Relaxed structures from a DFT study of the aqueous equilibrium [InF(H2O)5]²⁺ ⇌ [InF(OH)(H2O)4]⁺ + H⁺

They can include metastable forms and fragments. Learned potentials proposed many of the starting structures.

A dissolved species (1 F, 10 H, 1 In and 5 O atoms, charge +2, singlet), relaxed in B3LYP-D4 in a continuum of water:
17
pbc="F F F"
In -0.234 -0.402 -0.257
F -0.827 -2.014 -1.325
O -2.128 -0.302 0.894
O -1.135 1.023 -1.696
O 0.644 -1.646 1.355
O 0.383 1.406 0.874
O 1.724 -0.264 -1.305
H 1.014 -2.498 1.062
H -2.05 -0.505 1.843
H 1.344 1.548 0.927
H 1.849 0.551 -1.823
H -0.744 1.915 -1.694
H 0.049 1.456 1.787
H -1.139 0.73 -2.624
H 2.505 -0.338 -0.729
H -2.598 0.549 0.837
H 1.343 -1.21 1.874

A dissolved species (1 F, 12 H, 1 In and 6 O atoms, charge +2, singlet), relaxed in B3LYP-D4 in a continuum of water:
20
pbc="F F F"
In -0.009 0.376 0.1
F 0.073 2.293 0.746
O 2.147 -0.064 0.769
O -1.354 0.973 -1.673
O 1.443 0.793 -1.671
O -0.133 -0.232 2.35
O 0.001 -1.687 -0.665
O -2.209 -0.053 0.634
H -0.95 1.593 -2.303
H 0.045 -1.174 2.516
H 0.718 -2.242 -0.308
H -2.306 -0.412 1.531
H 1.205 0.339 -2.497
H 2.269 -0.847 1.331
H -0.826 -2.178 -0.513
H -2.677 -0.668 0.044
H 1.516 1.734 -1.902
H -2.198 1.38 -1.41
H 2.745 -0.176 0.011
H 0.498 0.251 2.911

A dissolved species (1 F, 10 H, 1 In and 5 O atoms, charge +2, singlet), relaxed in B3LYP-D4 in a continuum of water:
17
pbc="F F F"
In 0.4 0.281 -0.162
F 1.736 1.541 -1.011
O -0.326 -0.428 -2.134
O -1.189 1.836 -0.078
O 1.071 0.757 1.893
O -1.036 -1.108 0.795
O 1.836 -1.416 -0.168
H -0.265 0.222 -2.857
H -1.242 -0.759 -2.143
H -1.531 2.03 0.813
H -1.969 1.652 -0.632
H 1.446 1.647 2.015
H 0.4 0.646 2.59
H -1.975 -0.878 0.679
H -0.949 -2.04 0.527
H 1.964 -1.865 0.686
H 1.631 -2.117 -0.813

A dissolved species (1 F, 12 H, 1 In and 6 O atoms, charge +2, singlet), relaxed in B3LYP-D4 in a continuum of water:
20
pbc="F F F"
In -0.204 0.362 -0.18
F -0.807 1.926 -1.312
O -0.764 -0.972 -2.006
O 1.382 1.803 0.745
O -2.322 -0.475 0.12
O 1.762 -0.015 -1.324
O -1.069 1.314 1.727
O 0.506 -1.279 1.103
H 1.864 2.334 0.088
H -2.553 -0.83 0.995
H -0.518 -0.579 -2.861
H 1.135 -1.882 0.668
H -0.405 1.879 2.157
H 1.838 -0.882 -1.758
H -0.366 -1.86 -2.004
H 2.066 1.369 1.282
H -2.526 -1.179 -0.52
H 2.578 0.093 -0.806
H -1.396 0.714 2.418
H -0.201 -1.841 1.468

A dissolved species (1 F, 14 H, 1 In and 7 O atoms, charge +2, singlet), relaxed in B3LYP-D4 in a continuum of water:
23
pbc="F F F"
In 0.182 -0.079 0.092
F 2.047 -0.522 0.861
O -0.886 1.02 -1.721
O -0.429 -1.703 -1.4
O 0.659 2.157 0.316
O -2.036 0.089 0.525
O -0.176 -2.141 1.224
O 1.786 0.242 -1.67
O -0.078 0.473 2.418
H -0.252 1.458 -2.313
H -1.509 1.715 -1.453
H 0.14 -2.491 -1.388
H -0.449 -1.402 -2.324
H 1.022 2.553 -0.494
H 1.308 2.348 1.015
H -2.605 -0.285 -0.169
H -2.302 -0.353 1.35
H 0.04 -2.072 2.168
H -1.099 -2.445 1.198
H 1.684 -0.346 -2.437
H 2.606 -0.047 -1.232
H 0.802 0.481 2.83
H -0.454 1.349 2.602

A dissolved species (1 F, 10 H, 1 In and 5 O atoms, charge +2, singlet), relaxed in B3LYP-D4 in a continuum of water:
17
pbc="F F F"
In 0.388 0.288 -0.16
F 1.721 1.551 -1.008
O -0.335 -0.423 -2.134
O -1.208 1.838 -0.084
O 1.052 0.755 1.9
O -1.063 -1.093 0.79
O 1.837 -1.399 -0.161
H -0.285 0.228 -2.857
H -1.246 -0.768 -2.142
H -1.519 2.066 0.81
H -2.006 1.624 -0.599
H 1.513 1.607 2.005
H 0.357 0.736 2.582
H -1.977 -1.021 0.462
H -0.828 -2.036 0.731
H 1.948 -1.862 0.688
H 1.651 -2.09 -0.822

A dissolved species (1 F, 10 H, 1 In and 5 O atoms, charge +2, singlet), relaxed in B3LYP-D4 in a continuum of water:
17
pbc="F F F"
In 0.409 0.276 -0.166
F 1.753 1.531 -1.01
O -0.325 -0.43 -2.136
O -1.17 1.842 -0.083
O 1.077 0.745 1.891
O -1.03 -1.115 0.788
O 1.831 -1.432 -0.182
H -0.247 0.213 -2.863
H -1.248 -0.739 -2.145
H -1.498 2.051 0.81
H -1.959 1.652 -0.621
H 1.396 1.654 2.033
H 0.423 0.573 2.591
H -1.953 -0.806 0.799
H -1.048 -2.011 0.408
H 1.994 -1.853 0.681
H 1.595 -2.152 -0.793

A dissolved species with 12 outer waters (1 F, 34 H, 1 In and 17 O atoms, charge +2, singlet), relaxed in B3LYP-D4 in a continuum of water:
53
pbc="F F F"
In 1.071 0.213 0.106
F 2.5 1.332 -0.945
O 0.167 -0.342 -1.796
O -0.118 1.987 0.485
O 2.212 0.609 1.956
O -0.405 -1.006 1.274
O 2.255 -1.648 -0.18
H -0.264 0.396 -2.308
H -0.478 -1.108 -1.761
H -0.321 2.146 1.463
H -0.998 1.98 0.017
H 3.029 0.045 1.962
H 1.675 0.36 2.753
H -1.341 -0.842 0.964
H -0.233 -1.966 1.086
H 3.029 -1.673 0.436
H 1.692 -2.445 -0.016
O 1.403 3.142 -2.587
H 1.849 2.521 -1.963
H 1.266 3.956 -2.079
O 0.233 -3.404 0.224
H -0.432 -3.255 -0.494
H 0.129 -4.317 0.531
O -2.815 -0.63 0.184
H -2.817 0.273 -0.219
H -3.676 -0.749 0.613
O 4.319 -0.975 1.42
H 5.006 -1.386 1.965
H 4.773 -0.383 0.763
O -1.529 -2.363 -1.543
H -2.005 -2.706 -2.338
H -2.183 -1.875 -0.995
O -0.862 1.776 -3.07
H -1.06 1.73 -4.017
H -0.065 2.367 -2.969
O -2.429 1.847 -0.877
H -3.054 2.585 -0.821
H -2.022 1.885 -1.778
O -2.735 -3.369 -3.786
H -2.992 -2.693 -4.434
H -3.554 -3.861 -3.611
O 5.079 0.797 -0.46
H 5.476 0.426 -1.262
H 4.15 1.021 -0.71
O -0.731 2.375 3.006
H -0.383 1.571 3.448
H -1.706 2.23 2.95
O 0.356 -0.071 3.77
H -0.069 -0.614 3.071
H 0.431 -0.631 4.558
O -3.419 1.914 2.576
H -3.968 1.748 3.358
H -3.438 1.079 2.081

A dissolved species with 12 outer waters (1 F, 38 H, 1 In and 19 O atoms, charge +2, singlet), relaxed in B3LYP-D4 in a continuum of water:
59
pbc="F F F"
In 0.221 0.072 -0.02
F 2.083 -0.161 1.049
O -0.815 1.105 -1.755
O 0.048 -1.591 -1.638
O 0.81 2.413 0.131
O -2.079 -0.275 0.162
O 0.143 -2.015 1.055
O 2.041 0.446 -1.588
O -0.43 0.846 2.02
H -0.23 1.755 -2.205
H -1.608 1.64 -1.467
H 0.692 -2.345 -1.497
H 0.272 -1.224 -2.526
H 0.969 2.771 -0.772
H 1.657 2.52 0.623
H -2.416 -0.861 -0.552
H -2.386 -0.7 0.995
H 0.055 -1.894 2.024
H -0.613 -2.601 0.813
H 1.746 0.273 -2.508
H 2.732 -0.225 -1.409
H -0.53 0.12 2.682
H 0.125 1.535 2.468
O -1.404 3.816 1.024
H -0.576 3.334 0.793
H -1.684 3.432 1.868
O -0.712 -1.337 3.607
H -0.605 -1.41 4.567
H -1.648 -1.562 3.393
O 1.021 2.669 3.429
H 1.867 2.638 2.93
H 0.677 3.564 3.283
O -2.842 2.704 -1.026
H -3.593 2.205 -0.671
H -2.424 3.139 -0.239
O 0.871 3.152 -2.534
H 0.497 4.002 -2.813
H 1.676 3.034 -3.063
O 1.884 -3.509 -1.359
H 1.676 -4.148 -0.66
H 2.607 -2.945 -0.989
O -2.579 -2.264 -1.705
H -1.621 -2.122 -1.895
H -3.026 -2.371 -2.558
O 3.061 2.169 1.674
H 2.882 1.216 1.469
H 3.981 2.349 1.432
O 0.875 -0.384 -3.972
H 0.236 0.165 -4.453
H 1.348 -0.893 -4.65
O 3.623 -1.616 -0.467
H 3.163 -1.15 0.276
H 4.56 -1.665 -0.227
O -3.024 -1.791 2.311
H -2.843 -2.605 1.782
H -3.964 -1.816 2.544
O -2.061 -3.64 0.572
H -2.013 -4.607 0.554
H -2.374 -3.354 -0.318

A dissolved species (1 F, 9 H, 1 In and 5 O atoms, charge +1, singlet), relaxed in B3LYP-D4 in a continuum of water:
16
pbc="F F F"
In 0.075 0.114 -0.135
F -1.185 1.129 -1.369
O 1.362 -0.284 -1.97
O 1.432 -0.866 1.048
O -1.311 0.715 1.579
O 1.242 2.054 0.117
O -1.184 -1.741 -0.566
H 1.929 -1.07 -1.889
H 0.869 -0.399 -2.8
H 0.964 -1.41 1.699
H -2.26 0.657 1.374
H -1.186 0.192 2.389
H 0.706 2.864 0.062
H 1.717 2.11 0.963
H -2.145 -1.594 -0.561
H -1.026 -2.471 0.057

A dissolved species (1 F, 11 H, 1 In and 6 O atoms, charge +1, singlet), relaxed in B3LYP-D4 in a continuum of water:
19
pbc="F F F"
In 0.183 0.016 -0.047
F 1.374 1.054 -1.318
O 1.311 -1.942 -0.768
O -1.001 -0.792 -1.929
O 0.406 1.851 1.467
O -1.016 -0.954 1.303
O 2.045 -0.332 1.337
O -1.558 1.558 -0.669
H -1.844 -0.315 -2.004
H -1.813 -1.268 0.849
H 1.944 0.08 2.211
H -2.152 1.736 0.079
H 0.452 2.706 1.008
H 1.406 -1.995 -1.734
H 2.246 -1.267 1.502
H -1.212 2.429 -0.926
H -0.371 1.92 2.047
H -1.23 -1.735 -1.89
H 0.829 -2.748 -0.518

A dissolved species (1 F, 7 H, 1 In and 4 O atoms, charge +1, singlet), relaxed in B3LYP-D4 in a continuum of water:
13
pbc="F F F"
In -0.218 -0.01 -0.546
F -1.993 0.798 -1.047
O -1.236 -1.996 -0.245
O 0.686 2.064 -0.591
O -0.133 0.131 1.652
O 1.283 -0.915 -1.561
H -2.022 -1.978 0.328
H -0.668 -2.706 0.101
H 1.614 2.104 -0.3
H 0.214 2.738 -0.071
H 0.551 0.733 1.996
H -0.011 -0.717 2.116
H 1.933 -0.248 -1.833

A dissolved species (1 F, 9 H, 1 In and 5 O atoms, charge +1, singlet), relaxed in B3LYP-D4 in a continuum of water:
16
pbc="F F F"
In -0.03 0.066 0.134
F 0.784 1.415 1.42
O -2 1.163 0.435
O -0.891 -1.413 -0.995
O 0.437 1.506 -1.577
O -0.464 -1.211 1.968
O 2.088 -0.735 -0.15
H -2.659 0.985 -0.258
H -1.932 2.132 0.493
H -0.778 -1.205 -1.935
H 1.248 1.278 -2.065
H -0.264 1.564 -2.249
H -0.486 -2.168 1.798
H 0.144 -1.089 2.717
H 2.684 -0.601 0.608
H 2.12 -1.687 -0.345

A dissolved species (1 F, 9 H, 1 In and 5 O atoms, charge +1, singlet), relaxed in B3LYP-D4 in a continuum of water:
16
pbc="F F F"
In -0.39 -0.421 -0.385
F -2.302 -1.069 -0.74
O -1.343 1.051 1.04
O -0.167 -1.725 1.461
O 0.638 -1.666 -1.662
O -0.608 1.31 -1.834
O 1.468 0.677 0.378
H -2.164 0.733 1.453
H 2.166 0.076 0.689
H 0.071 1.331 -2.53
H 1.584 -1.465 -1.611
H 0.573 -2.354 1.409
H -0.601 2.193 -1.427
H -0.769 1.337 1.771
H 1.886 1.229 -0.306
H -0.043 -1.238 2.294

A dissolved species (1 F, 9 H, 1 In and 5 O atoms, charge +1, singlet), relaxed in B3LYP-D4 in a continuum of water:
16
pbc="F F F"
In 0.513 0.109 -0.439
F 1.165 -0.341 -2.33
O -1.249 -1.224 -0.909
O 1.382 -1.817 0.385
O 2.039 1.332 0.202
O -0.798 1.796 -1.214
O -0.686 0.277 1.503
H -2.084 -0.966 -0.481
H -1.448 -1.298 -1.858
H 1.916 -1.699 1.189
H 0.728 -2.505 0.598
H 1.919 1.53 1.144
H -0.635 2.651 -0.779
H -1.755 1.639 -1.136
H -0.397 1.024 2.055
H -0.611 -0.51 2.071

A dissolved species (1 F, 9 H, 1 In and 5 O atoms, charge +1, singlet), relaxed in B3LYP-D4 in a continuum of water:
16
pbc="F F F"
In -0.003 -0.139 -0.678
F -0.808 -1.34 -2.131
O 1.443 -1.755 0.005
O -1.474 -1.149 0.709
O 1.373 0.906 -1.797
O 0.502 0.89 1.304
O -1.676 1.377 -0.862
H 2.377 -1.486 -0.04
H 1.814 1.56 -1.234
H -1.198 -1.177 1.641
H 0.219 1.82 1.337
H -2.268 1.446 -0.093
H -1.371 2.282 -1.046
H 1.304 -2.072 0.914
H -1.689 -2.066 0.467
H 1.454 0.9 1.503

A dissolved species (1 F, 11 H, 1 In and 6 O atoms, charge +1, singlet), relaxed in B3LYP-D4 in a continuum of water:
19
pbc="F F F"
In 0.11 0.057 -0.017
F 1.293 1.085 -1.304
O 1.323 -1.881 -0.718
O -1.031 -0.819 -1.897
O 0.247 1.858 1.516
O -1.075 -0.956 1.311
O 1.99 -0.226 1.381
O -1.655 1.539 -0.655
H -1.902 -0.397 -1.976
H -1.756 -1.439 0.819
H 1.776 -0.285 2.327
H -2.284 1.706 0.067
H 1.139 2.237 1.594
H 1.395 -1.965 -1.684
H 2.427 -1.066 1.16
H -1.357 2.418 -0.943
H -0.331 2.609 1.304
H -1.201 -1.774 -1.859
H 0.893 -2.702 -0.425

A dissolved species (1 F, 11 H, 1 In and 6 O atoms, charge +1, singlet), relaxed in B3LYP-D4 in a continuum of water:
19
pbc="F F F"
In 0.18 0.034 -0.049
F 1.378 1.056 -1.325
O 1.327 -1.921 -0.767
O -0.998 -0.793 -1.929
O 0.413 1.887 1.432
O -1.012 -0.953 1.294
O 2.036 -0.326 1.35
O -1.561 1.566 -0.688
H -1.857 -0.344 -1.991
H -1.846 -1.189 0.862
H 1.924 -0.026 2.266
H -2.104 1.831 0.074
H 0.107 2.719 1.035
H 1.424 -1.973 -1.732
H 2.287 -1.262 1.405
H -1.22 2.398 -1.056
H -0.136 1.774 2.226
H -1.197 -1.743 -1.892
H 0.856 -2.732 -0.516

A dissolved species with 12 outer waters (1 F, 33 H, 1 In and 17 O atoms, charge +1, singlet), relaxed in B3LYP-D4 in a continuum of water:
52
pbc="F F F"
In 0.626 0.62 -0.354
F 1.667 0.609 -2.172
O -1.077 -0.255 -1.429
O 1.431 -1.411 0.033
O 2.125 1.704 0.677
O -0.396 2.53 -0.966
O -0.476 0.463 1.612
H -1.983 -0.16 -1.035
H -0.979 -1.194 -1.761
H 2.119 -1.453 0.747
H 0.73 -2.094 0.245
H 2.073 1.459 1.617
H 0.03 3.271 -0.464
H -1.354 2.576 -0.713
H 0.205 0.278 2.318
H -1.156 -0.263 1.658
O -0.525 -3.186 0.356
H -0.691 -3.162 -0.613
H -1.245 -2.651 0.758
O 4.513 0.573 0.33
H 3.652 1.081 0.398
H 5.189 1.159 0.701
O 1.694 -1.735 -3.4
H 1.727 -0.855 -2.943
H 2.483 -2.207 -3.094
O -0.642 -2.702 -2.36
H -1.244 -3.004 -3.08
H 0.223 -2.469 -2.784
O 3.387 -1.314 1.893
H 3.927 -2.086 2.116
H 3.971 -0.686 1.389
O -1.304 3.08 2.255
H -1.034 2.143 2.137
H -0.558 3.581 1.863
O -3.503 0.14 -0.31
H -3.427 1.112 -0.134
H -4.299 0.014 -0.847
O 1.582 0.204 3.282
H 1.525 0.064 4.238
H 2.259 -0.429 2.945
O -2.356 -1.446 1.55
H -2.875 -1.644 2.344
H -2.956 -0.954 0.938
O -2.903 2.744 0.092
H -2.461 2.978 0.951
H -3.472 3.493 -0.142
O 0.946 4.075 0.795
H 1.512 4.848 0.656
H 1.541 3.267 0.795
O -2.343 -3.551 -4.364
H -2.906 -4.292 -4.089
H -2.967 -2.861 -4.637

A dissolved species with 12 outer waters (1 F, 35 H, 1 In and 18 O atoms, charge +1, singlet), relaxed in B3LYP-D4 in a continuum of water:
55
pbc="F F F"
In 0.142 0.874 -0.593
F 1.733 1.477 -1.762
O 0.852 -1.272 -1.128
O -1.021 0.171 -2.496
O 0.645 2.879 0.593
O -1.449 0.444 0.698
O 1.577 0.266 1.105
O -1.053 2.713 -1.463
H -1.893 0.615 -2.594
H -1.264 -0.425 1.109
H 1.476 0.625 2.018
H -1.984 2.517 -1.725
H 1.555 2.922 0.97
H 1.441 -1.758 -0.507
H 1.919 -0.653 1.172
H -1.08 3.437 -0.819
H 0.046 2.89 1.373
H -1.222 -0.8 -2.466
H 0.137 -1.889 -1.422
O -0.938 -2.187 1.679
H -0.065 -2.45 1.346
H -0.929 -2.411 2.622
O -3.884 0.055 -0.167
H -4.508 0.36 0.509
H -2.96 0.258 0.196
O 3.101 2.888 1.891
H 3.423 3.741 2.217
H 2.66 2.454 2.654
O 4.08 1.625 -0.472
H 3.825 2.028 0.383
H 3.232 1.575 -0.974
O -1.337 -2.479 -2.113
H -1.44 -3.165 -2.812
H -2.04 -2.627 -1.431
O 4.895 -0.963 -0.146
H 4.618 -0.012 -0.233
H 5.652 -0.953 0.459
O 2.65 -2.182 0.698
H 2.776 -2.991 1.215
H 3.55 -1.848 0.435
O 1.35 1.488 3.546
H 1.375 0.963 4.36
H 0.411 1.773 3.423
O -1.537 -4.353 -4.127
H -2.327 -4.237 -4.678
H -1.6 -5.266 -3.805
O -1.099 2.222 2.626
H -1.917 2.609 2.971
H -1.358 1.521 1.953
O -3.11 -2.653 -0.053
H -3.507 -1.754 -0.089
H -2.403 -2.572 0.623
O -3.363 1.602 -2.301
H -3.756 1.071 -1.56
H -4.079 1.838 -2.907
